Relaxed crystal structures

Tl6InAs3 (P21/m), relaxed in r2SCAN+rVV10:
{"group": "P2_1/m", "cell": {"a": 10.408, "b": 5.017, "c": 11.49, "beta": 106.46}, "sites": [["Tl", "2e", 0.0051, 0.25, 0.1183], ["Tl", "2e", 0.1082, 0.25, 0.495], ["Tl", "2e", 0.3429, 0.25, 1.0053], ["Tl", "2e", 0.3964, 0.25, 0.3827], ["Tl", "2e", 0.4906, 0.25, 0.7577], ["Tl", "2e", 0.7208, 0.25, 0.2413], ["In", "2e", 0.8645, 0.25, 0.72], ["As", "2e", 0.1266, 0.25, 0.7568], ["As", "2e", 0.7733, 0.25, 0.9129], ["As", "2e", 0.6937, 0.25, 0.5026]]}

Tl3InAs2 (Ibam), relaxed in r2SCAN+rVV10:
{"group": "Ibam", "cell": {"a": 7.137, "b": 14.025, "c": 6.935}, "sites": [["In", "4a", 0, 0, 0.25], ["Tl", "4b", 0.5, 0, 0.25], ["Tl", "8j", 0.2297, 0.3224, 0], ["As", "8j", 0.1953, 0.1112, 0]]}

Tl3InAs2 (P-1), no spin, relaxed in r2SCAN+rVV10:
{"group": "P-1", "cell": {"a": 7.301, "b": 7.485, "c": 6.974, "alpha": 73.15, "beta": 74.33, "gamma": 76.44}, "sites": [["In", "2i", 0.0116, -0.0243, 0.2537], ["Tl", "2i", 0.5118, 0.0822, 0.2201], ["Tl", "2i", 0.9183, 0.578, 0.7291], ["Tl", "2i", 0.5241, 0.5588, 0.223], ["As", "2i", 0.1513, 0.2196, 0.9015], ["As", "2i", 0.7449, 0.1924, 0.4946]]}

Tl6InAs3 (P-1), no spin, relaxed in r2SCAN+rVV10:
{"group": "P-1", "cell": {"a": 8.911, "b": 9.485, "c": 8.342, "alpha": 106.43, "beta": 107.82, "gamma": 109.75}, "sites": [["In", "2i", 0.3967, 0.5045, 0.7952], ["Tl", "2i", 0.2027, 0.1692, 0.1262], ["Tl", "2i", 0.5071, 0.8226, 0.4427], ["Tl", "2i", 0.7159, 0.1803, 0.9739], ["Tl", "2i", 0.8966, 0.5206, 0.6307], ["Tl", "2i", 1.0405, 0.7704, 0.2668], ["Tl", "2i", 0.2311, 1.0205, 0.7346], ["As", "2i", 0.2857, 0.4993, 0.0726], ["As", "2i", 0.1599, 0.2244, 0.4798], ["As", "2i", 0.4109, 0.771, 0.7355]]}

Tl4InAs3 (Pc), relaxed in r2SCAN+rVV10:
{"group": "Pc", "cell": {"a": 7.15, "b": 7.643, "c": 8.488, "beta": 95.37}, "sites": [["In", "2a", 0, -0.0327, 0], ["As", "2a", 0.168, 0.1493, 0.2488], ["As", "2a", 0.8128, 0.691, 0.1096], ["As", "2a", 0.7719, 0.7686, 0.3819], ["Tl", "2a", 0.7215, 0.3237, 0.2263], ["Tl", "2a", 0.4853, -0.0318, -0.0073], ["Tl", "2a", 0.1061, 0.4441, 0], ["Tl", "2a", 0.3862, 0.6773, 0.2378]]}

Tl4InAs3 (P1), no spin, relaxed in r2SCAN+rVV10:
{"group": "P1", "cell": {"a": 8.027, "b": 7.474, "c": 7.889, "alpha": 81, "beta": 101.68, "gamma": 102.19}, "sites": [["In", "1a", 0, 0.97, 0], ["In", "1a", -0.0416, 0.1023, 0.4499], ["As", "1a", 0.1889, 0.1969, 0.2303], ["As", "1a", 0.1329, 0.9214, 0.7284], ["As", "1a", 0.872, 0.6694, 0.1984], ["As", "1a", 0.7505, 0.293, 0.5672], ["As", "1a", 0.6975, 0.8513, 0.2968], ["As", "1a", 0.7199, 0.1327, 0.8574], ["Tl", "1a", 0.6236, 0.293, 0.1502], ["Tl", "1a", 0.7434, 0.6896, 0.6862], ["Tl", "1a", 0.4765, 0.7632, -0.0581], ["Tl", "1a", 0.4203, -0.0262, 0.4794], ["Tl", "1a", 0.0229, 0.4606, 0.9608], ["Tl", "1a", 0.0886, 0.5733, 0.5316], ["Tl", "1a", 0.424, 0.5105, 0.3904], ["Tl", "1a", 0.3493, 0.2854, 0.7922]]}

Tl3InAs2 (P-1), relaxed in r2SCAN+rVV10:
{"group": "P-1", "cell": {"a": 7.301, "b": 7.486, "c": 6.973, "alpha": 73.15, "beta": 74.34, "gamma": 76.43}, "sites": [["In", "2i", 0.0115, -0.0242, 0.2537], ["Tl", "2i", 0.5117, 0.0821, 0.2201], ["Tl", "2i", 0.9184, 0.5779, 0.7291], ["Tl", "2i", 0.5241, 0.5588, 0.223], ["As", "2i", 0.1514, 0.2196, 0.9015], ["As", "2i", 0.7449, 0.1924, 0.4946]]}
